Relaxed structures from a DFT study of SiBr2Cl2 adsorbed on Si-terminated tetragonal WSi2(112)

They can include metastable forms and reference structures, such as a clean host or a free molecule. Learned potentials proposed many of the starting structures, and made any amorphous part.

A slab (Br2Cl2Si61W24), relaxed in rev-vdW-DF2 with the first 48 atoms held:
89
Lattice="12.8777 0 0 -3.2607 9.6582 0 0 0 27.5" pbc="T T F"
Si 3.079 3.092 6
Si 9.518 3.092 6
Si -0.154 6.311 6
Si 6.285 6.311 6
Si 3.051 9.531 6
Si 9.49 9.531 6
Si 5.51 2.3 6.67
Si 11.949 2.3 6.67
Si 2.276 5.519 6.67
Si 8.715 5.519 6.67
Si -0.957 8.739 6.67
Si 5.482 8.739 6.67
W 1.479 1.485 7.322
W 7.918 1.485 7.322
W 4.685 4.705 7.322
W 11.124 4.705 7.322
W 1.451 7.924 7.322
W 7.89 7.924 7.322
Si 3.887 0.671 7.973
Si 10.326 0.671 7.973
Si 0.654 3.89 7.973
Si 7.093 3.89 7.973
Si 3.86 7.109 7.973
Si 10.299 7.109 7.973
Si 3.085 3.098 8.643
Si 9.524 3.098 8.643
Si -0.148 6.317 8.643
Si 6.29 6.317 8.643
Si 3.057 9.537 8.643
Si 9.496 9.537 8.643
W 5.493 2.283 9.294
W 11.932 2.283 9.294
W 2.26 5.503 9.294
W 8.699 5.503 9.294
W -0.973 8.722 9.294
W 5.465 8.722 9.294
Si 1.462 1.468 9.946
Si 7.901 1.468 9.946
Si 4.668 4.688 9.946
Si 11.107 4.688 9.946
Si 1.435 7.907 9.946
Si 7.874 7.907 9.946
Si 3.893 0.676 10.616
Si 10.332 0.676 10.616
Si 0.66 3.896 10.616
Si 7.099 3.896 10.616
Si 3.866 7.115 10.616
Si 10.304 7.115 10.616
W 3.077 3.09 11.268
W 9.516 3.089 11.27
W -0.157 6.31 11.269
W 6.283 6.309 11.272
W 3.051 9.528 11.271
W 9.488 9.529 11.271
Si 5.503 2.301 11.873
Si 11.944 2.298 11.885
Si 2.271 5.518 11.88
Si 8.711 5.519 11.881
Si -0.962 8.738 11.883
Si 5.478 8.736 11.883
Si 1.463 1.458 12.769
Si 7.907 1.455 12.758
Si 4.67 4.676 12.767
Si 11.108 4.676 12.764
Si 1.435 7.894 12.762
Si 7.876 7.895 12.766
W 3.918 0.703 13.172
W 10.356 0.703 13.178
W 0.682 3.924 13.172
W 7.125 3.923 13.175
W 3.89 7.141 13.179
W 10.328 7.143 13.178
Si 3.088 3.054 13.882
Si 9.526 3.056 13.885
Si -0.147 6.276 13.886
Si 6.292 6.272 13.889
Si 3.057 9.486 13.888
Si 9.499 9.498 13.887
Si -0.754 2.236 14.399
Si 5.714 2.211 14.364
Si 2.457 5.443 14.385
Si 8.899 5.446 14.389
Si -0.769 8.668 14.392
Si 5.67 8.662 14.392
Br 1.822 2.24 17.243
Br 4.679 4.447 17.415
Cl 5.035 1.006 17.734
Si 3.796 2.572 18.182
Cl 3.589 2.693 20.207

A slab (Br2Cl2Si61W24), relaxed in rev-vdW-DF2 with the first 48 atoms held:
89
Lattice="12.8777 0 0 -3.2607 9.6582 0 0 0 27.5" pbc="T T F"
Si 3.079 3.092 6
Si 9.518 3.092 6
Si -0.154 6.311 6
Si 6.285 6.311 6
Si 3.051 9.531 6
Si 9.49 9.531 6
Si 5.51 2.3 6.67
Si 11.949 2.3 6.67
Si 2.276 5.519 6.67
Si 8.715 5.519 6.67
Si -0.957 8.739 6.67
Si 5.482 8.739 6.67
W 1.479 1.485 7.322
W 7.918 1.485 7.322
W 4.685 4.705 7.322
W 11.124 4.705 7.322
W 1.451 7.924 7.322
W 7.89 7.924 7.322
Si 3.887 0.671 7.973
Si 10.326 0.671 7.973
Si 0.654 3.89 7.973
Si 7.093 3.89 7.973
Si 3.86 7.109 7.973
Si 10.299 7.109 7.973
Si 3.085 3.098 8.643
Si 9.524 3.098 8.643
Si -0.148 6.317 8.643
Si 6.29 6.317 8.643
Si 3.057 9.537 8.643
Si 9.496 9.537 8.643
W 5.493 2.283 9.294
W 11.932 2.283 9.294
W 2.26 5.503 9.294
W 8.699 5.503 9.294
W -0.973 8.722 9.294
W 5.465 8.722 9.294
Si 1.462 1.468 9.946
Si 7.901 1.468 9.946
Si 4.668 4.688 9.946
Si 11.107 4.688 9.946
Si 1.435 7.907 9.946
Si 7.874 7.907 9.946
Si 3.893 0.676 10.616
Si 10.332 0.676 10.616
Si 0.66 3.896 10.616
Si 7.099 3.896 10.616
Si 3.866 7.115 10.616
Si 10.304 7.115 10.616
W 3.077 3.09 11.27
W 9.517 3.089 11.275
W -0.156 6.308 11.271
W 6.281 6.31 11.273
W 3.049 9.528 11.27
W 9.488 9.529 11.27
Si 5.503 2.298 11.882
Si 11.944 2.297 11.884
Si 2.271 5.518 11.883
Si 8.708 5.522 11.867
Si -0.96 8.739 11.88
Si 5.477 8.738 11.881
Si 1.465 1.457 12.762
Si 7.902 1.455 12.76
Si 4.67 4.675 12.764
Si 11.115 4.674 12.756
Si 1.437 7.894 12.765
Si 7.875 7.896 12.767
W 3.917 0.703 13.179
W 10.357 0.703 13.181
W 0.684 3.923 13.18
W 7.121 3.922 13.172
W 3.889 7.143 13.179
W 10.331 7.144 13.168
Si 9.521 3.046 13.893
Si 3.089 3.053 13.886
Si -0.148 6.275 13.888
Si 6.295 6.269 13.893
Si 3.059 9.493 13.886
Si 9.502 9.491 13.885
Si 8.922 5.431 14.348
Si -0.734 2.219 14.395
Si 5.708 2.22 14.39
Si 2.469 5.44 14.391
Si -0.773 8.663 14.388
Si 5.672 8.658 14.386
Br 8.351 8.403 17.242
Cl -1.66 6.442 17.563
Br 8.147 4.823 17.669
Si 9.289 6.648 18.199
Cl 9.277 6.88 20.225

A slab (Br2Cl2Si61W24), relaxed in rev-vdW-DF2 with the first 48 atoms held:
89
Lattice="12.8777 0 0 -3.2607 9.6582 0 0 0 27.5" pbc="T T F"
Si 3.079 3.092 6
Si 9.518 3.092 6
Si -0.154 6.311 6
Si 6.285 6.311 6
Si 3.051 9.531 6
Si 9.49 9.531 6
Si 5.51 2.3 6.67
Si 11.949 2.3 6.67
Si 2.276 5.519 6.67
Si 8.715 5.519 6.67
Si -0.957 8.739 6.67
Si 5.482 8.739 6.67
W 1.479 1.485 7.322
W 7.918 1.485 7.322
W 4.685 4.705 7.322
W 11.124 4.705 7.322
W 1.451 7.924 7.322
W 7.89 7.924 7.322
Si 3.887 0.671 7.973
Si 10.326 0.671 7.973
Si 0.654 3.89 7.973
Si 7.093 3.89 7.973
Si 3.86 7.109 7.973
Si 10.299 7.109 7.973
Si 3.085 3.098 8.643
Si 9.524 3.098 8.643
Si -0.148 6.317 8.643
Si 6.29 6.317 8.643
Si 3.057 9.537 8.643
Si 9.496 9.537 8.643
W 5.493 2.283 9.294
W 11.932 2.283 9.294
W 2.26 5.503 9.294
W 8.699 5.503 9.294
W -0.973 8.722 9.294
W 5.465 8.722 9.294
Si 1.462 1.468 9.946
Si 7.901 1.468 9.946
Si 4.668 4.688 9.946
Si 11.107 4.688 9.946
Si 1.435 7.907 9.946
Si 7.874 7.907 9.946
Si 3.893 0.676 10.616
Si 10.332 0.676 10.616
Si 0.66 3.896 10.616
Si 7.099 3.896 10.616
Si 3.866 7.115 10.616
Si 10.304 7.115 10.616
W 3.077 3.089 11.27
W 9.516 3.09 11.268
W -0.156 6.309 11.272
W 6.282 6.31 11.27
W 3.05 9.529 11.271
W 9.49 9.528 11.272
Si 5.505 2.298 11.885
Si 11.942 2.301 11.873
Si 2.273 5.519 11.881
Si 8.71 5.518 11.88
Si -0.961 8.736 11.883
Si 5.476 8.738 11.883
Si 1.468 1.455 12.758
Si 7.902 1.458 12.769
Si 4.67 4.676 12.764
Si 11.109 4.676 12.767
Si 1.437 7.895 12.766
Si 7.874 7.894 12.762
W 3.917 0.703 13.179
W 10.356 0.703 13.172
W 0.686 3.923 13.175
W 7.122 3.924 13.173
W 3.889 7.143 13.179
W 10.329 7.142 13.178
Si 3.088 3.055 13.886
Si 9.527 3.054 13.882
Si -0.146 6.272 13.89
Si 6.292 6.275 13.886
Si 3.06 9.497 13.887
Si 9.496 9.486 13.888
Si -0.725 2.212 14.363
Si 5.689 2.233 14.4
Si 2.462 5.444 14.389
Si 8.897 5.442 14.383
Si -0.768 8.661 14.392
Si 5.672 8.666 14.392
Br 8.303 2.284 17.258
Br 11.135 4.529 17.391
Cl 11.532 1.097 17.753
Si 10.276 2.653 18.185
Cl 10.074 2.798 20.209

A slab (Br2Cl2Si61W24), relaxed in rev-vdW-DF2 with the first 48 atoms held:
89
Lattice="12.8777 0 0 -3.2607 9.6582 0 0 0 27.5" pbc="T T F"
Si 3.079 3.092 6
Si 9.518 3.092 6
Si -0.154 6.311 6
Si 6.285 6.311 6
Si 3.051 9.531 6
Si 9.49 9.531 6
Si 5.51 2.3 6.67
Si 11.949 2.3 6.67
Si 2.276 5.519 6.67
Si 8.715 5.519 6.67
Si -0.957 8.739 6.67
Si 5.482 8.739 6.67
W 1.479 1.485 7.322
W 7.918 1.485 7.322
W 4.685 4.705 7.322
W 11.124 4.705 7.322
W 1.451 7.924 7.322
W 7.89 7.924 7.322
Si 3.887 0.671 7.973
Si 10.326 0.671 7.973
Si 0.654 3.89 7.973
Si 7.093 3.89 7.973
Si 3.86 7.109 7.973
Si 10.299 7.109 7.973
Si 3.085 3.098 8.643
Si 9.524 3.098 8.643
Si -0.148 6.317 8.643
Si 6.29 6.317 8.643
Si 3.057 9.537 8.643
Si 9.496 9.537 8.643
W 5.493 2.283 9.294
W 11.932 2.283 9.294
W 2.26 5.503 9.294
W 8.699 5.503 9.294
W -0.973 8.722 9.294
W 5.465 8.722 9.294
Si 1.462 1.468 9.946
Si 7.901 1.468 9.946
Si 4.668 4.688 9.946
Si 11.107 4.688 9.946
Si 1.435 7.907 9.946
Si 7.874 7.907 9.946
Si 3.893 0.676 10.616
Si 10.332 0.676 10.616
Si 0.66 3.896 10.616
Si 7.099 3.896 10.616
Si 3.866 7.115 10.616
Si 10.304 7.115 10.616
W 3.078 3.088 11.275
W 9.515 3.089 11.27
W -0.157 6.31 11.273
W 6.283 6.308 11.27
W 3.049 9.529 11.271
W 9.488 9.528 11.271
Si 5.505 2.298 11.883
Si 11.942 2.299 11.882
Si 2.269 5.521 11.866
Si 8.71 5.518 11.883
Si -0.962 8.738 11.883
Si 5.478 8.739 11.88
Si 1.464 1.455 12.761
Si 7.905 1.456 12.762
Si 4.676 4.673 12.758
Si 11.108 4.674 12.763
Si 1.436 7.896 12.762
Si 7.877 7.894 12.762
W 3.918 0.703 13.181
W 10.356 0.704 13.179
W 0.683 3.922 13.172
W 7.123 3.924 13.18
W 3.891 7.145 13.169
W 10.328 7.143 13.179
Si 3.084 3.045 13.894
Si 9.528 3.052 13.886
Si -0.146 6.267 13.892
Si 6.291 6.272 13.886
Si 3.062 9.486 13.887
Si 9.5 9.491 13.887
Si 2.488 5.428 14.346
Si -0.724 2.215 14.389
Si 5.717 2.207 14.39
Si 8.912 5.437 14.393
Si -0.754 8.65 14.391
Si 5.682 8.652 14.386
Br 5.218 5.043 17.198
Cl 3.433 8.012 17.591
Br 1.638 5.039 17.677
Si 3.534 6.065 18.197
Cl 3.792 6.009 20.219

A slab (Br2Cl2Si61W24), relaxed in rev-vdW-DF2 with the first 48 atoms held:
89
Lattice="12.8777 0 0 -3.2607 9.6582 0 0 0 27.5" pbc="T T F"
Si 3.079 3.092 6
Si 9.518 3.092 6
Si -0.154 6.311 6
Si 6.285 6.311 6
Si 3.051 9.531 6
Si 9.49 9.531 6
Si 5.51 2.3 6.67
Si 11.949 2.3 6.67
Si 2.276 5.519 6.67
Si 8.715 5.519 6.67
Si -0.957 8.739 6.67
Si 5.482 8.739 6.67
W 1.479 1.485 7.322
W 7.918 1.485 7.322
W 4.685 4.705 7.322
W 11.124 4.705 7.322
W 1.451 7.924 7.322
W 7.89 7.924 7.322
Si 3.887 0.671 7.973
Si 10.326 0.671 7.973
Si 0.654 3.89 7.973
Si 7.093 3.89 7.973
Si 3.86 7.109 7.973
Si 10.299 7.109 7.973
Si 3.085 3.098 8.643
Si 9.524 3.098 8.643
Si -0.148 6.317 8.643
Si 6.29 6.317 8.643
Si 3.057 9.537 8.643
Si 9.496 9.537 8.643
W 5.493 2.283 9.294
W 11.932 2.283 9.294
W 2.26 5.503 9.294
W 8.699 5.503 9.294
W -0.973 8.722 9.294
W 5.465 8.722 9.294
Si 1.462 1.468 9.946
Si 7.901 1.468 9.946
Si 4.668 4.688 9.946
Si 11.107 4.688 9.946
Si 1.435 7.907 9.946
Si 7.874 7.907 9.946
Si 3.893 0.676 10.616
Si 10.332 0.676 10.616
Si 0.66 3.896 10.616
Si 7.099 3.896 10.616
Si 3.866 7.115 10.616
Si 10.304 7.115 10.616
W 3.077 3.089 11.27
W 9.516 3.09 11.267
W -0.156 6.309 11.272
W 6.282 6.31 11.269
W 3.05 9.529 11.271
W 9.49 9.528 11.271
Si 5.506 2.298 11.885
Si 11.941 2.301 11.873
Si 2.272 5.519 11.881
Si 8.71 5.518 11.881
Si -0.961 8.736 11.883
Si 5.477 8.738 11.883
Si 1.468 1.455 12.758
Si 7.902 1.458 12.77
Si 4.67 4.676 12.764
Si 11.109 4.676 12.767
Si 1.437 7.895 12.766
Si 7.874 7.894 12.762
W 3.917 0.703 13.178
W 10.357 0.703 13.172
W 0.686 3.923 13.175
W 7.121 3.924 13.172
W 3.889 7.143 13.178
W 10.329 7.141 13.179
Si 3.087 3.056 13.885
Si 9.526 3.054 13.882
Si -0.147 6.272 13.889
Si 6.292 6.276 13.886
Si 3.06 9.498 13.887
Si 9.496 9.486 13.887
Si -0.725 2.211 14.365
Si 5.682 2.238 14.399
Si 2.459 5.447 14.389
Si 8.895 5.442 14.386
Si -0.769 8.662 14.392
Si 5.669 8.669 14.392
Br 8.238 2.199 17.233
Br 11.109 4.385 17.431
Cl 11.441 0.939 17.73
Si 10.21 2.51 18.182
Cl 9.996 2.62 20.207
